Relaxed structures from a DFT study of Ti on Mo's site at the 1/2⟨111⟩ 71° mixed dislocation in Mo (Im-3m)

They can include metastable forms and reference structures, such as a clean host or a free molecule. Learned potentials proposed many of the starting structures, and made any amorphous part.

The defect in the dipole's cell (Mo608Ti), relaxed in PBEsol with the first 420 atoms held:
609
Lattice="37.2058 0 -0.4518 1.2365 31.0146 0.4354 0 0 8.1315" pbc="T T T"
Mo 25.064 1.937 -0.149
Mo 32.927 1.933 -0.083
Mo 28.993 4.07 -0.117
Mo 36.82 4.25 -0.085
Mo 21.181 4.267 -0.144
Mo 25.13 6.333 -0.12
Mo 32.86 6.316 -0.112
Mo 17.371 6.608 -0.111
Mo 28.992 8.49 -0.117
Mo 36.648 8.634 -0.127
Mo 21.357 8.67 -0.1
Mo 32.789 10.741 -0.128
Mo 25.204 10.775 -0.101
Mo 21.506 13.174 -0.055
Mo 13.905 9.036 0.001
Mo 17.725 11.089 -0.047
Mo 14.124 13.567 0.037
Mo 17.855 15.637 0.018
Mo 10.41 11.468 0.111
Mo 10.399 15.875 0.106
Mo 6.924 9.01 0.228
Mo 6.688 13.537 0.182
Mo 22.271 30.952 0.219
Mo 3.434 6.584 0.337
Mo 3.089 11.046 0.273
Mo 3.693 2.279 0.429
Mo 7.634 4.643 0.438
Mo 38.205 30.953 0.424
Mo 7.77 0.3 0.521
Mo 15.705 0.194 0.643
Mo 11.747 2.535 0.604
Mo 19.779 2.158 0.719
Mo 15.888 4.507 0.737
Mo 11.963 6.821 0.708
Mo 27.685 1.873 0.775
Mo 35.569 2.031 0.842
Mo 31.592 4.093 0.797
Mo 23.794 4.17 0.767
Mo 27.705 6.286 0.785
Mo 35.445 6.386 0.794
Mo 19.969 6.503 0.786
Mo 31.546 8.502 0.784
Mo 23.896 8.584 0.795
Mo 16.336 8.886 0.841
Mo 27.727 10.72 0.792
Mo 35.31 10.815 0.764
Mo 20.198 10.967 0.831
Mo 23.987 13.062 0.827
Mo 16.582 13.432 0.902
Mo 20.321 15.509 0.894
Mo 5.072 28.987 0.946
Mo 9.275 9.206 1.041
Mo 12.848 11.391 0.952
Mo 9.16 13.642 1.036
Mo 12.898 15.846 0.98
Mo 16.654 17.957 0.961
Mo 9.136 18.08 1.014
Mo 20.443 20.052 0.958
Mo 5.331 20.204 1.024
Mo 12.914 20.298 0.997
Mo 16.745 22.435 0.993
Mo 9.094 22.517 1.004
Mo 20.672 24.516 1.003
Mo 5.196 24.632 0.994
Mo 12.935 24.733 1.003
Mo 16.847 26.849 1.021
Mo 9.049 26.926 0.991
Mo 12.955 29.146 1.013
Mo 5.542 11.198 1.137
Mo 5.418 15.718 1.07
Mo 20.862 28.861 1.069
Mo 24.936 30.825 1.146
Mo 6.079 6.699 1.244
Mo 1.978 8.735 1.219
Mo 1.771 13.242 1.159
Mo 2.253 4.361 1.279
Mo 2.436 0.066 1.365
Mo 6.379 2.417 1.367
Mo 10.411 0.344 1.469
Mo 10.405 4.759 1.465
Mo 18.37 0.067 1.57
Mo 22.428 2.039 1.639
Mo 14.434 2.425 1.569
Mo 30.302 1.872 1.702
Mo 26.396 4.1 1.68
Mo 34.199 4.157 1.712
Mo 18.549 4.379 1.656
Mo 30.28 6.28 1.691
Mo 22.553 6.41 1.687
Mo 14.726 6.717 1.691
Mo 26.442 8.519 1.693
Mo 34.1 8.553 1.686
Mo 18.83 8.77 1.719
Mo 30.258 10.707 1.687
Mo 22.694 10.862 1.719
Mo 15.277 11.234 1.798
Mo 19.039 13.299 1.776
Mo 19.135 17.845 1.843
Mo 11.562 9.219 1.891
Mo 11.65 13.653 1.893
Mo 7.902 15.827 1.942
Mo 15.384 15.757 1.855
Mo 11.649 18.09 1.903
Mo 15.437 20.244 1.889
Mo 7.852 20.278 1.916
Mo 19.283 22.349 1.888
Mo 11.648 22.529 1.905
Mo 7.78 24.703 1.9
Mo 15.511 24.686 1.909
Mo 3.821 26.769 1.873
Mo 19.46 26.752 1.932
Mo 11.648 26.949 1.905
Mo 7.714 29.086 1.871
Mo 15.577 29.082 1.937
Mo 7.973 11.368 1.982
Mo 4.231 13.387 2.03
Mo 0.83 6.478 2.149
Mo 4.482 8.855 2.097
Mo 0.609 10.919 2.105
Mo 1.02 2.149 2.216
Mo 4.919 4.491 2.198
Mo 8.834 6.815 2.218
Mo 5.109 0.192 2.293
Mo 9.07 2.532 2.331
Mo 13.05 0.301 2.416
Mo 17.114 2.289 2.507
Mo 13.177 4.653 2.495
Mo 25.064 1.937 2.562
Mo 32.927 1.933 2.628
Mo 28.993 4.07 2.593
Mo 36.82 4.25 2.625
Mo 21.181 4.267 2.567
Mo 25.13 6.333 2.59
Mo 32.86 6.316 2.599
Mo 17.371 6.608 2.6
Mo 28.992 8.49 2.594
Mo 36.648 8.634 2.584
Mo 21.357 8.67 2.61
Mo 32.789 10.741 2.583
Mo 25.204 10.775 2.61
Mo 13.905 9.036 2.712
Mo 17.725 11.089 2.663
Mo 21.506 13.174 2.656
Mo 14.124 13.567 2.748
Mo 17.855 15.637 2.729
Mo 2.414 28.87 2.735
Mo 10.41 11.467 2.822
Mo 10.399 15.875 2.816
Mo 6.629 18.014 2.839
Mo 14.158 18.044 2.789
Mo 17.947 20.157 2.78
Mo 10.383 20.311 2.812
Mo 6.541 22.465 2.813
Mo 14.199 22.5 2.805
Mo 18.088 24.609 2.811
Mo 10.36 24.739 2.807
Mo 6.441 26.862 2.786
Mo 14.244 26.919 2.819
Mo 10.339 29.147 2.796
Mo 6.924 9.01 2.939
Mo 6.688 13.537 2.893
Mo 18.212 28.98 2.86
Mo 22.271 30.952 2.93
Mo 3.434 6.584 3.047
Mo 3.089 11.046 2.983
Mo 3.693 2.279 3.139
Mo 7.634 4.643 3.148
Mo 38.205 30.953 3.135
Mo 7.77 0.3 3.232
Mo 11.747 2.535 3.315
Mo 15.705 0.194 3.353
Mo 19.779 2.158 3.43
Mo 15.888 4.507 3.448
Mo 11.963 6.821 3.419
Mo 27.685 1.873 3.485
Mo 31.592 4.093 3.508
Mo 23.794 4.17 3.477
Mo 27.705 6.286 3.495
Mo 35.445 6.386 3.505
Mo 19.969 6.503 3.497
Mo 31.546 8.502 3.495
Mo 23.896 8.584 3.505
Mo 27.727 10.72 3.502
Mo 35.31 10.815 3.475
Mo 20.198 10.967 3.542
Mo 23.987 13.062 3.537
Mo 35.569 2.031 3.553
Mo 16.336 8.886 3.552
Mo 16.582 13.432 3.612
Mo 20.321 15.509 3.605
Mo 12.848 11.391 3.662
Mo 9.16 13.642 3.746
Mo 12.898 15.846 3.691
Mo 16.654 17.957 3.672
Mo 9.136 18.08 3.725
Mo 20.443 20.052 3.668
Mo 5.331 20.204 3.735
Mo 12.914 20.298 3.707
Mo 16.745 22.435 3.704
Mo 9.094 22.517 3.714
Mo 20.672 24.516 3.713
Mo 5.196 24.632 3.704
Mo 12.935 24.733 3.714
Mo 16.847 26.849 3.732
Mo 9.049 26.926 3.701
Mo 5.072 28.987 3.657
Mo 12.955 29.146 3.724
Mo 9.274 9.205 3.752
Mo 5.542 11.198 3.848
Mo 5.418 15.718 3.78
Mo 20.862 28.861 3.78
Mo 1.978 8.735 3.929
Mo 1.771 13.242 3.869
Mo 24.936 30.825 3.857
Mo 2.253 4.361 3.99
Mo 6.079 6.699 3.954
Mo 2.436 0.066 4.075
Mo 6.379 2.417 4.078
Mo 10.411 0.344 4.179
Mo 10.405 4.759 4.176
Mo 18.37 0.067 4.28
Mo 22.428 2.039 4.349
Mo 14.434 2.425 4.279
Mo 30.302 1.872 4.413
Mo 26.396 4.1 4.39
Mo 34.199 4.157 4.423
Mo 18.549 4.379 4.367
Mo 30.28 6.28 4.402
Mo 22.553 6.41 4.398
Mo 14.726 6.717 4.402
Mo 26.442 8.519 4.404
Mo 34.1 8.553 4.396
Mo 18.83 8.77 4.429
Mo 30.258 10.707 4.397
Mo 22.694 10.862 4.429
Mo 15.277 11.234 4.509
Mo 19.039 13.299 4.487
Mo 11.562 9.219 4.602
Mo 11.65 13.653 4.603
Mo 15.384 15.757 4.565
Mo 19.135 17.845 4.553
Mo 11.649 18.09 4.613
Mo 15.437 20.244 4.6
Mo 7.852 20.278 4.627
Mo 19.283 22.349 4.599
Mo 11.648 22.529 4.616
Mo 7.78 24.703 4.61
Mo 15.511 24.686 4.619
Mo 3.821 26.769 4.584
Mo 19.46 26.752 4.642
Mo 11.648 26.949 4.616
Mo 7.714 29.086 4.581
Mo 15.577 29.082 4.647
Mo 7.973 11.368 4.693
Mo 4.231 13.387 4.741
Mo 7.902 15.827 4.653
Mo 4.482 8.855 4.808
Mo 0.609 10.919 4.816
Mo 1.02 2.149 4.926
Mo 4.919 4.491 4.909
Mo 0.83 6.478 4.86
Mo 8.834 6.815 4.928
Mo 5.109 0.192 5.004
Mo 9.07 2.532 5.041
Mo 13.05 0.301 5.126
Mo 17.114 2.289 5.218
Mo 13.177 4.653 5.205
Mo 25.064 1.937 5.272
Mo 32.927 1.933 5.338
Mo 28.993 4.07 5.304
Mo 36.82 4.25 5.336
Mo 21.181 4.267 5.277
Mo 25.13 6.333 5.301
Mo 32.86 6.316 5.309
Mo 17.371 6.608 5.31
Mo 28.992 8.49 5.304
Mo 36.648 8.634 5.294
Mo 21.357 8.67 5.321
Mo 32.788 10.741 5.293
Mo 25.204 10.775 5.32
Mo 13.905 9.036 5.422
Mo 17.725 11.089 5.374
Mo 21.506 13.174 5.366
Mo 17.855 15.637 5.439
Mo 2.414 28.87 5.445
Mo 10.41 11.467 5.532
Mo 14.124 13.567 5.459
Mo 10.399 15.875 5.527
Mo 14.158 18.044 5.5
Mo 17.947 20.157 5.49
Mo 10.383 20.311 5.522
Mo 6.541 22.465 5.524
Mo 14.199 22.5 5.516
Mo 18.088 24.609 5.522
Mo 10.36 24.739 5.518
Mo 6.441 26.862 5.497
Mo 14.244 26.919 5.529
Mo 10.339 29.147 5.507
Mo 6.924 9.01 5.649
Mo 6.688 13.537 5.603
Mo 6.629 18.014 5.55
Mo 18.212 28.98 5.57
Mo 22.271 30.952 5.64
Mo 3.089 11.046 5.694
Mo 3.693 2.279 5.85
Mo 3.434 6.584 5.758
Mo 38.205 30.953 5.845
Mo 7.77 0.3 5.942
Mo 7.634 4.642 5.859
Mo 11.747 2.535 6.025
Mo 15.705 0.194 6.064
Mo 19.779 2.158 6.14
Mo 11.963 6.821 6.129
Mo 27.685 1.873 6.196
Mo 31.592 4.093 6.218
Mo 23.794 4.17 6.188
Mo 15.888 4.507 6.158
Mo 27.705 6.286 6.206
Mo 35.445 6.386 6.215
Mo 19.969 6.503 6.207
Mo 31.546 8.502 6.205
Mo 23.896 8.584 6.216
Mo 27.727 10.72 6.213
Mo 35.31 10.815 6.185
Mo 23.987 13.062 6.248
Mo 35.569 2.031 6.263
Mo 16.336 8.886 6.262
Mo 20.198 10.967 6.252
Mo 16.582 13.432 6.323
Mo 20.321 15.509 6.315
Mo 12.848 11.39 6.373
Mo 12.898 15.846 6.401
Mo 16.654 17.957 6.382
Mo 9.136 18.08 6.435
Mo 20.443 20.052 6.379
Mo 5.331 20.204 6.445
Mo 12.914 20.298 6.418
Mo 16.745 22.435 6.415
Mo 9.094 22.517 6.425
Mo 20.672 24.516 6.424
Mo 5.196 24.632 6.415
Mo 12.935 24.733 6.424
Mo 16.847 26.849 6.442
Mo 9.049 26.926 6.412
Mo 5.072 28.987 6.367
Mo 12.955 29.146 6.434
Mo 9.274 9.206 6.463
Mo 9.16 13.642 6.457
Mo 5.418 15.718 6.491
Mo 20.862 28.861 6.49
Mo 1.978 8.735 6.64
Mo 5.542 11.198 6.558
Mo 1.771 13.242 6.58
Mo 24.936 30.826 6.567
Mo 2.253 4.361 6.7
Mo 6.079 6.699 6.665
Mo 2.436 0.066 6.786
Mo 6.379 2.417 6.789
Mo 10.411 0.344 6.89
Mo 10.405 4.758 6.887
Mo 18.37 0.067 6.991
Mo 14.434 2.425 6.99
Mo 30.302 1.872 7.124
Mo 22.428 2.039 7.06
Mo 26.396 4.1 7.101
Mo 34.199 4.157 7.134
Mo 18.549 4.379 7.078
Mo 30.28 6.28 7.113
Mo 22.553 6.41 7.109
Mo 14.726 6.717 7.113
Mo 26.442 8.519 7.115
Mo 34.1 8.553 7.107
Mo 18.83 8.77 7.14
Mo 30.258 10.707 7.108
Mo 22.694 10.862 7.14
Mo 15.277 11.234 7.22
Mo 19.039 13.299 7.198
Mo 11.562 9.219 7.313
Mo 11.65 13.653 7.314
Mo 15.384 15.757 7.276
Mo 19.135 17.845 7.264
Mo 11.649 18.09 7.324
Mo 15.437 20.244 7.311
Mo 7.852 20.278 7.338
Mo 19.283 22.349 7.31
Mo 11.648 22.529 7.327
Mo 7.78 24.703 7.321
Mo 15.511 24.686 7.33
Mo 3.821 26.769 7.295
Mo 11.648 26.949 7.327
Mo 7.714 29.086 7.292
Mo 7.973 11.368 7.404
Mo 7.902 15.827 7.364
Mo 19.46 26.752 7.353
Mo 15.577 29.082 7.358
Mo 4.482 8.855 7.519
Mo 0.609 10.919 7.527
Mo 4.231 13.387 7.452
Mo 1.02 2.149 7.637
Mo 4.919 4.491 7.62
Mo 0.83 6.478 7.571
Mo 8.834 6.815 7.639
Mo 5.109 0.192 7.715
Mo 13.05 0.301 7.837
Mo 9.07 2.532 7.752
Mo 17.114 2.289 7.929
Mo 13.177 4.653 7.916
Mo 14.158 18.044 8.211
Mo 17.947 20.157 8.201
Mo 10.383 20.311 8.233
Mo 6.541 22.465 8.235
Mo 14.199 22.5 8.227
Mo 18.088 24.609 8.233
Mo 10.36 24.739 8.229
Mo 6.441 26.862 8.208
Mo 14.244 26.919 8.24
Mo 2.414 28.87 8.156
Mo 10.339 29.147 8.218
Mo 6.629 18.014 8.261
Mo 18.212 28.98 8.281
Mo 36.504 13.11 -0.17
Mo 32.739 15.194 -0.154
Mo 28.991 12.928 -0.114
Mo 25.257 15.262 -0.066
Mo 21.603 17.721 0.012
Mo 25.366 19.787 -0.008
Mo 21.81 22.249 0.071
Mo 25.92 24.297 0.097
Mo 22.093 26.639 0.132
Mo 2.949 15.582 0.2
Mo 26.208 28.592 0.221
Mo 30.239 26.26 0.327
Mo 30.23 30.675 0.321
Mo 34.26 28.6 0.42
Mo 34.562 24.322 0.542
Mo 35.094 19.822 0.649
Mo 35.22 15.304 0.717
Mo 31.505 12.938 0.774
Mo 27.744 15.174 0.808
Mo 31.48 17.374 0.753
Mo 27.793 19.627 0.837
Ti 31.355 21.815 0.751
Mo 24.06 17.587 0.887
Mo 24.31 22.132 0.947
Mo 1.451 22.284 1.022
Mo 1.182 26.656 0.96
Mo 1.663 17.778 1.082
Mo 28.693 24.196 1.083
Mo 24.755 26.511 1.052
Mo 28.895 28.481 1.185
Mo 32.872 30.719 1.268
Mo 33.011 26.379 1.357
Mo 36.949 28.74 1.359
Mo 37.546 19.976 1.514
Mo 37.204 24.432 1.451
Mo 37.691 15.438 1.588
Mo 33.952 17.479 1.61
Mo 33.7 22.009 1.553
Mo 26.482 12.974 1.71
Mo 34.012 13.005 1.659
Mo 30.241 15.144 1.682
Mo 30.228 19.55 1.677
Mo 22.786 15.382 1.77
Mo 26.52 17.452 1.751
Mo 22.917 19.93 1.836
Mo 26.74 21.982 1.793
Mo 3.994 22.384 1.915
Mo 23.271 24.41 1.899
Mo 4.137 17.909 1.959
Mo 27.466 26.363 2.007
Mo 23.528 28.729 1.992
Mo 27.591 30.717 2.084
Mo 31.573 28.487 2.169
Mo 35.532 30.826 2.205
Mo 31.813 24.195 2.287
Mo 35.723 26.529 2.301
Mo 36.14 22.164 2.393
Mo 36.503 13.112 2.539
Mo 36.408 17.633 2.469
Mo 32.661 19.657 2.51
Mo 28.991 12.928 2.596
Mo 32.739 15.192 2.557
Mo 25.257 15.262 2.644
Mo 28.996 17.369 2.604
Mo 29.088 21.801 2.606
Mo 21.603 17.72 2.723
Mo 25.364 19.785 2.702
Mo 2.825 20.1 2.845
Mo 21.811 22.249 2.781
Mo 25.918 24.3 2.808
Mo 2.604 24.54 2.801
Mo 22.093 26.639 2.843
Mo 2.95 15.582 2.91
Mo 26.21 28.592 2.931
Mo 30.24 26.26 3.034
Mo 30.23 30.675 3.031
Mo 34.263 28.603 3.133
Mo 34.562 24.32 3.255
Mo 35.222 15.301 3.429
Mo 35.094 19.819 3.36
Mo 31.505 12.939 3.485
Mo 27.742 15.171 3.518
Mo 31.482 17.372 3.465
Mo 31.364 21.814 3.469
Mo 24.06 17.586 3.598
Mo 27.79 19.626 3.552
Mo 24.306 22.132 3.659
Mo 1.457 22.283 3.732
Mo 1.182 26.656 3.671
Mo 1.663 17.778 3.793
Mo 28.691 24.199 3.795
Mo 24.756 26.51 3.762
Mo 28.896 28.482 3.897
Mo 32.871 30.72 3.978
Mo 33.01 26.378 4.062
Mo 36.95 28.741 4.07
Mo 37.548 19.975 4.223
Mo 37.205 24.432 4.159
Mo 37.692 15.438 4.298
Mo 33.951 17.482 4.318
Mo 33.716 22.011 4.267
Mo 26.483 12.974 4.42
Mo 34.012 13.003 4.369
Mo 30.241 15.144 4.391
Mo 30.229 19.548 4.387
Mo 22.786 15.382 4.481
Mo 26.519 17.451 4.461
Mo 22.916 19.929 4.546
Mo 26.738 21.98 4.499
Mo 3.991 22.384 4.625
Mo 23.271 24.411 4.61
Mo 4.137 17.908 4.669
Mo 27.467 26.363 4.718
Mo 23.528 28.729 4.702
Mo 27.591 30.717 4.795
Mo 31.572 28.488 4.879
Mo 35.532 30.827 4.917
Mo 31.814 24.212 4.991
Mo 35.721 26.528 5.012
Mo 36.155 22.163 5.108
Mo 36.407 17.633 5.181
Mo 32.668 19.647 5.224
Mo 28.991 12.927 5.307
Mo 36.503 13.111 5.251
Mo 32.74 15.194 5.269
Mo 28.992 17.364 5.317
Mo 29.074 21.795 5.32
Mo 25.256 15.261 5.355
Mo 21.603 17.72 5.434
Mo 25.365 19.785 5.414
Mo 21.813 22.249 5.493
Mo 25.92 24.298 5.519
Mo 2.605 24.541 5.513
Mo 2.95 15.582 5.621
Mo 2.826 20.1 5.557
Mo 22.093 26.639 5.553
Mo 26.209 28.592 5.642
Mo 30.24 26.261 5.748
Mo 30.23 30.675 5.742
Mo 34.264 28.604 5.842
Mo 34.567 24.319 5.965
Mo 35.223 15.3 6.139
Mo 35.098 19.821 6.068
Mo 31.505 12.939 6.195
Mo 27.743 15.172 6.229
Mo 31.476 17.373 6.17
Mo 31.361 21.822 6.164
Mo 24.06 17.587 6.308
Mo 27.795 19.624 6.26
Mo 24.304 22.132 6.368
Mo 1.454 22.284 6.442
Mo 1.181 26.656 6.381
Mo 1.663 17.777 6.502
Mo 28.696 24.199 6.505
Mo 24.755 26.51 6.473
Mo 28.895 28.482 6.607
Mo 32.872 30.719 6.689
Mo 33.007 26.374 6.775
Mo 36.949 28.74 6.781
Mo 37.549 19.974 6.936
Mo 37.205 24.434 6.871
Mo 37.691 15.438 7.009
Mo 33.947 17.49 7.031
Mo 33.698 22.007 6.979
Mo 26.483 12.975 7.131
Mo 34.012 13.005 7.08
Mo 30.241 15.144 7.103
Mo 30.239 19.559 7.103
Mo 22.786 15.382 7.191
Mo 26.517 17.451 7.172
Mo 26.75 21.981 7.214
Mo 22.917 19.93 7.258
Mo 3.992 22.384 7.337
Mo 23.271 24.411 7.321
Mo 4.137 17.908 7.38
Mo 27.466 26.362 7.428
Mo 23.528 28.729 7.413
Mo 27.591 30.717 7.505
Mo 31.572 28.485 7.591
Mo 35.533 30.828 7.627
Mo 31.831 24.201 7.707
Mo 35.721 26.527 7.723
Mo 36.15 22.164 7.817
Mo 36.407 17.633 7.89
Mo 32.669 19.644 7.935
Mo 28.992 17.363 8.025
Mo 29.081 21.796 8.029
Mo 2.605 24.54 8.223
Mo 2.824 20.101 8.267
